Relaxed structures from a DFT study of these cases:
- interstitial B in VSi2 (P6222)
- off-center B on V's site in VSi2 (P6222)
- B on Si's site in VSi2 (P6222)

They can include metastable forms and reference structures, such as a clean host or a free molecule. Learned potentials proposed many of the starting structures, and made any amorphous part.

A periodic cell (BSi162V81), relaxed in r2SCAN:
244
Lattice="13.5865 0 0 -6.7932 11.7662 0 0 0 18.989" pbc="T T T"
B 0 0 0
V -1.089 1.939 1.046
V 7.882 9.827 1.046
Si 5.638 0.639 1.056
Si 10.158 0.643 1.059
V 3.417 1.972 1.061
V 7.925 1.96 1.057
Si 1.168 3.33 1.054
Si 5.689 3.282 1.057
Si 10.224 3.283 1.053
Si -1.157 4.566 1.066
Si 3.381 4.567 1.057
Si 7.901 4.557 1.055
V -3.397 5.883 1.055
V 1.133 5.885 1.055
V 5.66 5.881 1.055
Si -1.108 7.209 1.055
Si 3.412 7.199 1.057
Si 7.951 7.2 1.066
Si 5.626 8.436 1.054
Si -3.43 8.483 1.053
Si 1.104 8.485 1.057
V -1.132 9.807 1.057
V 3.376 9.794 1.061
Si -3.365 11.123 1.059
Si 1.155 11.128 1.056
Si 1.271 0.827 1.236
Si 5.523 10.94 1.236
V 6.793 0 3.165
V 11.309 0.016 3.206
Si -0.024 1.291 3.211
Si 4.533 1.274 3.173
Si 9.054 1.28 3.17
Si 6.794 2.644 3.167
Si 11.325 2.647 3.161
Si 2.274 2.661 3.186
V 0 3.927 3.172
V 4.529 3.923 3.171
V 9.061 3.919 3.164
Si -2.266 5.201 3.168
Si 2.264 5.207 3.169
Si 6.794 5.198 3.166
Si -0.001 6.569 3.166
Si 4.529 6.56 3.169
Si 9.059 6.565 3.168
V -2.268 7.847 3.164
V 2.264 7.843 3.171
V 6.793 7.839 3.172
Si -4.532 9.119 3.161
Si 0 9.122 3.167
Si 4.52 9.106 3.186
Si -2.261 10.486 3.17
Si 2.26 10.492 3.173
Si 6.817 10.475 3.211
V -4.516 11.75 3.206
Si 3.433 0.643 5.289
Si 7.949 0.639 5.278
Si 12.478 0.633 5.303
V 1.136 1.961 5.283
V 5.665 1.962 5.279
V 10.191 1.96 5.277
Si -1.16 3.285 5.28
Si 3.378 3.286 5.286
Si 7.901 3.284 5.275
Si 1.16 4.561 5.28
Si 5.689 4.562 5.278
Si 10.216 4.56 5.276
V -1.132 5.882 5.275
V 3.397 5.883 5.28
V 7.925 5.884 5.275
Si -3.423 7.206 5.276
Si 1.104 7.205 5.278
Si 5.633 7.205 5.28
Si -1.108 8.482 5.275
Si 3.415 8.48 5.286
Si 7.953 8.481 5.28
V -3.398 9.806 5.277
V 1.128 9.804 5.279
V 5.658 9.805 5.283
Si -5.685 11.133 5.303
Si -1.156 11.127 5.278
Si 3.36 11.123 5.289
Si 1.107 0.643 7.395
Si 5.636 0.639 7.387
Si 10.164 0.641 7.388
V -1.132 1.963 7.39
V 3.398 1.962 7.39
V 7.926 1.962 7.386
Si 1.158 3.286 7.388
Si 5.688 3.284 7.387
Si 10.215 3.285 7.385
Si -1.158 4.562 7.386
Si 3.371 4.562 7.389
Si 7.9 4.561 7.385
V -3.397 5.883 7.384
V 1.132 5.884 7.387
V 5.661 5.883 7.387
Si -1.106 7.205 7.385
Si 3.422 7.204 7.389
Si 7.951 7.204 7.386
Si -3.422 8.482 7.385
Si 1.106 8.482 7.387
Si 5.635 8.48 7.388
V -5.661 9.803 7.39
V -1.133 9.804 7.386
V 3.396 9.804 7.39
Si -3.371 11.126 7.388
Si 1.157 11.128 7.387
Si 5.686 11.123 7.395
V 2.266 0 9.494
V 6.793 0 9.494
V 11.32 0 9.494
Si 0 1.279 9.494
Si 4.53 1.277 9.495
Si 9.056 1.277 9.494
Si 2.265 2.647 9.495
Si 6.793 2.644 9.494
Si 11.321 2.647 9.494
V 0 3.924 9.494
V 4.529 3.922 9.495
V 9.057 3.922 9.494
Si -2.264 5.201 9.493
Si 2.264 5.201 9.496
Si 6.793 5.198 9.494
Si 0 6.568 9.494
Si 4.529 6.566 9.496
Si 9.057 6.566 9.493
V -2.264 7.844 9.494
V 2.264 7.844 9.495
V 6.793 7.843 9.494
Si -4.528 9.119 9.494
Si 0 9.122 9.494
Si 4.528 9.119 9.495
Si -2.263 10.489 9.494
Si 2.263 10.489 9.495
Si 6.793 10.487 9.494
Si 3.423 0.641 11.601
Si 7.951 0.639 11.602
Si 12.479 0.643 11.594
V 1.132 1.963 11.599
V 5.661 1.962 11.603
V 10.189 1.962 11.599
Si -1.158 3.286 11.601
Si 3.371 3.285 11.604
Si 7.899 3.284 11.602
Si 1.158 4.562 11.603
Si 5.687 4.561 11.604
Si 10.216 4.562 11.6
V -1.132 5.884 11.602
V 3.397 5.883 11.605
V 7.926 5.883 11.602
Si -3.422 7.204 11.6
Si 1.106 7.205 11.604
Si 5.636 7.204 11.603
Si -1.106 8.482 11.602
Si 3.422 8.482 11.604
Si 7.951 8.48 11.601
V -3.396 9.804 11.599
V 1.133 9.804 11.603
V 5.661 9.803 11.599
Si -5.686 11.123 11.594
Si -1.157 11.128 11.602
Si 3.371 11.126 11.601
Si 1.108 0.633 13.686
Si 5.637 0.639 13.711
Si 10.154 0.643 13.7
V 3.395 1.96 13.712
V 7.922 1.962 13.71
V 12.451 1.961 13.706
Si 1.16 3.285 13.709
Si 5.685 3.284 13.714
Si 10.208 3.286 13.703
Si -1.16 4.561 13.709
Si 3.371 4.56 13.713
Si 7.897 4.562 13.711
V -3.397 5.883 13.709
V 1.132 5.882 13.713
V 5.661 5.884 13.713
Si -1.104 7.205 13.711
Si 3.423 7.206 13.713
Si 7.953 7.205 13.709
Si -3.415 8.48 13.703
Si 1.108 8.482 13.714
Si 5.634 8.481 13.709
V -5.658 9.805 13.706
V -1.128 9.804 13.71
V 3.398 9.806 13.712
Si -3.36 11.123 13.7
Si 1.156 11.127 13.711
Si 5.685 11.133 13.686
V 2.277 0.016 15.783
V 6.793 0 15.824
Si 0.024 1.291 15.778
Si 4.532 1.28 15.819
Si 9.053 1.274 15.816
Si 2.261 2.647 15.828
Si 6.793 2.644 15.822
Si 11.313 2.661 15.803
V 0 3.927 15.817
V 4.525 3.919 15.825
V 9.057 3.923 15.818
Si -2.264 5.207 15.82
Si 2.266 5.201 15.821
Si 6.792 5.198 15.823
Si 0.001 6.569 15.823
Si 4.528 6.565 15.821
Si 9.057 6.56 15.82
V -2.264 7.843 15.818
V 2.268 7.847 15.825
V 6.793 7.839 15.817
Si -4.52 9.106 15.803
Si 0 9.122 15.822
Si 4.532 9.119 15.828
Si -2.26 10.492 15.816
Si 2.261 10.486 15.819
Si 6.769 10.475 15.778
V 4.516 11.75 15.783
Si 12.316 0.827 17.753
Si -5.523 10.94 17.753
Si 3.428 0.643 17.93
Si 7.949 0.639 17.933
V 1.089 1.939 17.943
V 5.661 1.96 17.932
V 10.169 1.972 17.928
Si -1.168 3.33 17.934
Si 3.363 3.283 17.936
Si 7.897 3.282 17.932
Si 1.157 4.566 17.923
Si 5.686 4.557 17.934
Si 10.206 4.567 17.931
V -1.133 5.885 17.934
V 3.397 5.883 17.934
V 7.926 5.881 17.934
Si -3.412 7.199 17.931
Si 1.108 7.209 17.934
Si 5.636 7.2 17.923
Si 7.961 8.436 17.934
Si -1.104 8.485 17.932
Si 3.43 8.483 17.936
V -3.376 9.794 17.928
V 1.132 9.807 17.932
V 5.704 9.827 17.943
Si -1.155 11.128 17.933
Si 3.365 11.123 17.93

A periodic cell (BSi162V80), relaxed in r2SCAN:
243
Lattice="13.5865 0 0 -6.7932 11.7662 0 0 0 18.989" pbc="T T T"
Si 10.065 0.577 1.044
Si 1.102 0.683 1.017
Si 1.149 3.297 1.047
Si 10.224 3.294 1.013
Si 7.915 4.56 1.046
V -3.385 5.874 1.048
Si 5.628 0.644 1.055
V 3.415 1.978 1.055
V 7.944 1.959 1.056
Si 5.695 3.286 1.05
Si -1.121 4.571 1.065
Si 3.363 4.559 1.053
V 1.141 5.898 1.051
V 5.666 5.882 1.054
Si -1.108 7.198 1.057
Si 3.417 7.202 1.056
Si 7.952 7.208 1.053
Si -3.424 8.493 1.054
Si 1.102 8.478 1.055
Si 5.625 8.458 1.053
V -1.146 9.807 1.055
V 3.376 9.789 1.062
V 7.903 9.838 1.06
Si 5.663 11.018 1.079
Si -3.387 11.145 1.051
Si 1.114 11.103 1.057
B 12.039 1.188 1.686
V 2.226 0.026 3.148
Si 0.011 1.367 3.145
Si 11.367 2.654 3.128
V 9.083 3.898 3.144
Si 4.523 1.284 3.163
Si 9.025 1.264 3.187
Si 6.791 2.64 3.162
Si 2.269 2.669 3.158
V 0.022 3.945 3.196
V 4.54 3.926 3.161
Si -2.251 5.221 3.163
Si 2.27 5.208 3.164
Si 6.804 5.194 3.161
Si 0.004 6.572 3.168
Si 4.533 6.559 3.166
Si 9.059 6.566 3.161
V 2.262 7.842 3.168
V 6.794 7.842 3.165
V -2.27 7.853 3.164
Si -4.534 9.126 3.164
Si -0.012 9.121 3.167
Si 4.524 9.101 3.17
Si -2.278 10.496 3.164
Si 2.236 10.475 3.168
Si 6.788 10.473 3.2
V -0.014 11.763 3.168
V 4.491 11.752 3.181
Si 3.416 0.639 5.27
Si 7.938 0.632 5.284
Si 12.486 0.632 5.273
V 10.2 1.949 5.257
V 1.138 1.964 5.28
V 5.661 1.959 5.274
Si -1.146 3.28 5.284
Si 3.38 3.283 5.275
Si 7.909 3.278 5.267
Si 1.17 4.567 5.284
Si 5.694 4.559 5.274
Si 10.225 4.551 5.267
V -1.132 5.882 5.279
V 3.402 5.883 5.278
V 7.934 5.877 5.271
Si -3.423 7.204 5.272
Si 1.107 7.206 5.28
Si 5.637 7.202 5.276
Si -1.111 8.48 5.276
Si 3.42 8.478 5.28
Si 7.949 8.481 5.276
V -3.402 9.806 5.274
V 1.128 9.8 5.28
V 5.661 9.796 5.284
Si -5.686 11.133 5.28
Si -1.167 11.125 5.276
Si 3.358 11.112 5.299
Si 1.105 0.639 7.389
Si 5.634 0.638 7.385
Si 10.164 0.64 7.386
V -1.131 1.957 7.386
V 3.396 1.96 7.385
V 7.925 1.959 7.384
Si 1.16 3.283 7.387
Si 5.689 3.281 7.384
Si 10.216 3.276 7.379
Si -1.156 4.558 7.386
Si 3.373 4.559 7.386
Si 7.901 4.556 7.381
V -3.396 5.879 7.379
V 1.133 5.883 7.388
V 5.662 5.88 7.385
Si -1.107 7.205 7.387
Si 3.423 7.202 7.388
Si 7.952 7.201 7.384
Si -3.424 8.482 7.384
Si 1.106 8.481 7.389
Si 5.634 8.478 7.389
V -1.134 9.804 7.386
V 3.395 9.801 7.394
V 7.924 9.803 7.385
Si -3.372 11.127 7.384
Si 1.158 11.124 7.391
Si 5.685 11.125 7.388
V 2.265 0 9.495
V 6.792 0 9.495
V 11.321 -0.001 9.496
Si 0 1.277 9.496
Si 4.529 1.277 9.495
Si 9.057 1.276 9.495
Si 2.266 2.644 9.495
Si 6.794 2.644 9.494
Si 11.322 2.645 9.492
V 0.001 3.922 9.494
V 4.531 3.921 9.494
V 9.06 3.92 9.492
Si -2.265 5.199 9.493
Si 2.266 5.199 9.495
Si 6.796 5.198 9.493
Si 0 6.567 9.496
Si 4.531 6.565 9.495
Si 9.06 6.565 9.492
V -2.264 7.844 9.494
V 2.265 7.844 9.497
V 6.795 7.842 9.495
Si -4.529 9.121 9.494
Si -0.001 9.122 9.496
Si 4.53 9.12 9.497
Si -2.266 10.489 9.494
Si 2.264 10.489 9.498
Si 6.794 10.488 9.495
Si 3.423 0.64 11.604
Si 7.951 0.639 11.604
Si 12.481 0.638 11.603
V 1.133 1.962 11.605
V 5.661 1.962 11.604
V 10.19 1.962 11.604
Si -1.158 3.286 11.601
Si 3.372 3.285 11.604
Si 7.9 3.284 11.603
Si 1.159 4.562 11.603
Si 5.688 4.562 11.603
Si 10.215 4.561 11.604
V -1.133 5.885 11.603
V 3.397 5.884 11.604
V 7.926 5.885 11.603
Si -3.423 7.206 11.604
Si 1.106 7.207 11.604
Si 5.636 7.207 11.605
Si -1.108 8.484 11.605
Si 3.423 8.484 11.605
Si 7.952 8.484 11.605
V -3.397 9.806 11.604
V 1.132 9.806 11.605
V 5.661 9.806 11.604
Si -5.686 11.129 11.606
Si -1.159 11.128 11.604
Si 3.371 11.129 11.606
Si 1.104 0.643 13.716
Si 5.635 0.64 13.713
Si 10.165 0.639 13.714
V -1.132 1.963 13.703
V 3.396 1.963 13.713
V 7.927 1.963 13.713
Si 1.158 3.287 13.713
Si 5.688 3.284 13.712
Si 10.22 3.282 13.715
Si -1.156 4.562 13.709
Si 3.371 4.563 13.713
Si 7.901 4.563 13.711
V -3.397 5.885 13.714
V 1.133 5.886 13.711
V 5.662 5.884 13.713
Si -1.107 7.206 13.714
Si 3.423 7.208 13.713
Si 7.951 7.207 13.714
Si -3.423 8.485 13.715
Si 1.105 8.484 13.714
Si 5.635 8.486 13.715
V -5.662 9.807 13.717
V -1.134 9.807 13.714
V 3.396 9.806 13.713
Si -3.373 11.129 13.714
Si 1.158 11.129 13.713
Si 5.686 11.13 13.713
V 2.261 0.004 15.825
V 6.791 0.002 15.824
V 11.324 0.006 15.821
Si -0.011 1.279 15.821
Si 4.53 1.281 15.822
Si 9.062 1.28 15.821
Si 6.794 2.646 15.821
Si 2.265 2.651 15.818
Si 11.333 2.653 15.828
V 0 3.928 15.821
V 4.533 3.926 15.821
V 9.06 3.924 15.819
Si -2.256 5.197 15.818
Si 2.267 5.205 15.823
Si 6.797 5.202 15.822
Si 0.001 6.566 15.822
Si 4.53 6.571 15.82
Si 9.059 6.569 15.823
V -2.264 7.844 15.824
V 2.266 7.847 15.823
V 6.794 7.85 15.823
Si -4.531 9.126 15.826
Si -0.002 9.123 15.823
Si 4.531 9.129 15.825
Si -2.267 10.491 15.824
Si 2.262 10.49 15.821
Si 6.785 10.5 15.826
Si 3.416 0.648 17.932
Si 7.95 0.632 17.933
V 10.187 1.949 17.923
V 1.149 1.976 17.905
V 5.662 1.963 17.935
Si 3.375 3.29 17.933
Si 7.905 3.284 17.93
Si 1.161 4.56 17.933
Si 5.69 4.565 17.931
Si 10.225 4.563 17.915
V -1.124 5.877 17.935
V 3.404 5.89 17.931
V 7.924 5.892 17.931
Si -3.424 7.212 17.932
Si 1.11 7.209 17.929
Si 5.636 7.208 17.927
Si -1.106 8.482 17.934
Si 3.422 8.483 17.935
Si 7.947 8.493 17.936
V -3.399 9.81 17.935
V 1.126 9.803 17.931
V 5.653 9.83 17.939
Si -5.7 11.146 17.928
Si -1.162 11.13 17.933
Si 3.382 11.12 17.925
Si 12.453 0.741 17.983
Si -1.112 3.216 17.98

A periodic cell (BSi161V81), relaxed in r2SCAN:
243
Lattice="13.5865 0 0 -6.7932 11.7662 0 0 0 18.989" pbc="T T T"
Si 3.38 4.568 1.049
Si 1.103 0.63 1.053
Si 5.622 0.648 1.072
Si 10.163 0.639 1.056
V -1.127 1.96 1.061
V 3.379 1.975 1.109
V 7.925 1.961 1.057
Si 5.689 3.284 1.055
Si 10.222 3.285 1.058
Si -1.137 4.552 1.064
Si 7.902 4.562 1.056
V -3.392 5.883 1.057
V 1.139 5.879 1.071
V 5.664 5.884 1.055
Si -1.103 7.201 1.062
Si 3.42 7.203 1.058
Si 7.953 7.205 1.055
Si -3.421 8.484 1.058
Si 1.106 8.482 1.057
Si 5.635 8.482 1.054
V -5.661 9.804 1.056
V -1.136 9.807 1.061
V 3.395 9.805 1.056
Si -3.376 11.13 1.063
Si 1.153 11.129 1.057
Si 5.686 11.127 1.056
Si 1.226 3.247 1.176
Si 0.05 1.318 3.147
V 4.523 3.91 3.147
V 2.264 0.045 3.165
V 6.792 0.002 3.167
V 11.324 0.002 3.162
Si 4.479 1.318 3.183
Si 9.058 1.278 3.165
B 2.264 2.639 3.165
Si 6.788 2.641 3.164
Si 11.327 2.641 3.166
V 0.006 3.91 3.183
V 9.058 3.921 3.165
Si 2.264 5.077 3.165
Si -2.262 5.196 3.165
Si 6.791 5.196 3.165
Si 0.01 6.557 3.171
Si 4.519 6.557 3.159
Si 9.058 6.567 3.165
V -2.264 7.846 3.166
V 2.264 7.835 3.165
V 6.793 7.846 3.164
Si -4.529 9.124 3.165
Si -0.001 9.12 3.167
Si 4.529 9.12 3.163
Si -2.268 10.504 3.169
Si 2.264 10.49 3.165
Si 6.797 10.504 3.161
V 1.149 1.975 5.221
Si 3.303 3.247 5.154
Si 3.426 0.63 5.276
Si 7.952 0.639 5.274
Si 12.493 0.648 5.257
V 5.656 1.96 5.269
V 10.191 1.961 5.273
Si -1.16 3.284 5.275
Si 7.894 3.285 5.272
Si 1.149 4.568 5.28
Si 5.666 4.552 5.265
Si 10.213 4.562 5.273
V -1.135 5.884 5.275
V 3.39 5.879 5.258
V 7.921 5.883 5.273
Si -3.424 7.205 5.275
Si 1.109 7.203 5.272
Si 5.632 7.201 5.268
Si -1.107 8.482 5.275
Si 3.422 8.482 5.272
Si 7.95 8.484 5.272
V -3.397 9.804 5.274
V 1.133 9.805 5.273
V 5.665 9.807 5.268
Si -5.682 11.13 5.267
Si -1.157 11.127 5.273
Si 3.375 11.129 5.273
Si 3.37 4.538 7.347
Si 1.109 0.648 7.369
Si 5.635 0.64 7.381
Si 10.165 0.639 7.382
V -1.133 1.961 7.379
V 3.394 1.966 7.365
V 7.925 1.961 7.382
Si 1.157 3.277 7.372
Si 5.681 3.282 7.375
Si 10.213 3.283 7.383
Si -1.159 4.56 7.384
Si 7.896 4.56 7.382
V 1.13 5.881 7.382
V 5.658 5.88 7.377
V 10.188 5.883 7.384
Si -1.107 7.206 7.385
Si 3.42 7.197 7.379
Si 7.95 7.205 7.382
Si -3.423 8.483 7.384
Si 1.106 8.482 7.383
Si 5.634 8.482 7.379
V -5.661 9.809 7.38
V -1.132 9.806 7.384
V 3.396 9.804 7.382
Si -3.371 11.129 7.384
Si 1.159 11.127 7.383
Si 5.688 11.132 7.376
V 2.263 0.001 9.49
V 6.792 0.001 9.493
V 11.322 0 9.491
Si 0.001 1.277 9.489
Si 4.525 1.28 9.488
Si 9.057 1.278 9.493
Si 2.266 2.644 9.487
Si 6.79 2.646 9.49
Si 11.323 2.645 9.492
V 0.001 3.921 9.491
V 4.527 3.922 9.487
V 9.056 3.922 9.493
Si -2.265 5.2 9.494
Si 2.271 5.195 9.48
Si 6.791 5.2 9.491
Si 0.002 6.565 9.495
Si 4.528 6.565 9.489
Si 9.057 6.567 9.493
V -2.265 7.844 9.494
V 2.265 7.843 9.492
V 6.793 7.845 9.492
Si -4.53 9.123 9.493
Si 0 9.121 9.494
Si 4.529 9.121 9.491
Si -2.265 10.49 9.494
Si 2.265 10.488 9.493
Si 6.792 10.49 9.49
Si 3.422 0.639 11.603
Si 7.951 0.639 11.604
Si 12.481 0.64 11.602
V 1.133 1.961 11.602
V 5.66 1.961 11.603
V 10.19 1.961 11.604
Si -1.157 3.284 11.604
Si 3.37 3.284 11.603
Si 7.898 3.283 11.603
Si 1.16 4.562 11.6
Si 5.685 4.56 11.602
Si 10.215 4.56 11.605
V -1.132 5.883 11.605
V 3.396 5.882 11.602
V 7.924 5.883 11.603
Si -3.423 7.205 11.605
Si 1.107 7.205 11.604
Si 5.634 7.205 11.602
Si -1.106 8.483 11.605
Si 3.422 8.483 11.603
Si 7.951 8.483 11.603
V -3.397 9.805 11.604
V 1.132 9.805 11.604
V 5.661 9.805 11.602
Si -5.687 11.128 11.603
Si -1.158 11.128 11.605
Si 3.371 11.128 11.604
Si 1.107 0.639 13.716
Si 5.635 0.64 13.716
Si 10.164 0.639 13.715
V -1.131 1.961 13.716
V 3.396 1.961 13.716
V 7.926 1.961 13.715
Si 1.158 3.284 13.716
Si 5.686 3.284 13.715
Si 10.217 3.283 13.716
Si -1.156 4.56 13.717
Si 3.369 4.562 13.718
Si 7.9 4.56 13.714
V -3.396 5.883 13.715
V 1.133 5.882 13.717
V 5.661 5.883 13.714
Si -1.105 7.205 13.717
Si 3.422 7.205 13.714
Si 7.952 7.205 13.714
Si -3.422 8.483 13.715
Si 1.106 8.483 13.716
Si 5.635 8.483 13.713
V -5.661 9.805 13.714
V -1.132 9.805 13.716
V 3.396 9.805 13.714
Si -3.371 11.128 13.716
Si 1.158 11.128 13.715
Si 5.687 11.128 13.714
V 2.266 0.001 15.829
V 6.793 0 15.827
V 11.323 0.001 15.826
Si 0.004 1.28 15.831
Si 4.528 1.277 15.829
Si 9.058 1.278 15.826
Si 2.263 2.644 15.831
Si 6.792 2.645 15.826
Si 11.325 2.646 15.828
V 0.002 3.922 15.831
V 4.528 3.921 15.828
V 9.059 3.922 15.826
Si -2.262 5.2 15.827
Si 2.258 5.195 15.838
Si 6.794 5.2 15.824
Si 0.001 6.565 15.829
Si 4.527 6.565 15.824
Si 9.059 6.567 15.825
V -2.264 7.845 15.827
V 2.264 7.843 15.827
V 6.794 7.844 15.824
Si -4.527 9.123 15.826
Si 0 9.121 15.828
Si 4.529 9.121 15.824
Si -2.263 10.49 15.829
Si 2.264 10.488 15.826
Si 6.794 10.49 15.824
Si 7.95 0.639 17.937
Si 12.48 0.64 17.937
V 5.662 1.961 17.939
V 10.191 1.961 17.937
Si -1.152 3.282 17.944
Si 3.372 3.277 17.946
Si 7.902 3.283 17.936
Si 5.688 4.56 17.935
Si 10.22 4.56 17.937
V -1.129 5.88 17.941
V 3.399 5.881 17.937
V 7.927 5.883 17.935
Si -3.421 7.205 17.936
Si 1.109 7.197 17.939
Si 5.636 7.206 17.933
Si -1.105 8.482 17.939
Si 3.423 8.482 17.936
Si 7.952 8.483 17.935
V -3.397 9.809 17.939
V 1.133 9.804 17.937
V 5.661 9.806 17.934
Si -5.686 11.129 17.935
Si -1.159 11.132 17.943
Si 3.37 11.127 17.935
Si 3.42 0.648 17.95
V 1.135 1.966 17.954
Si 1.159 4.538 17.972
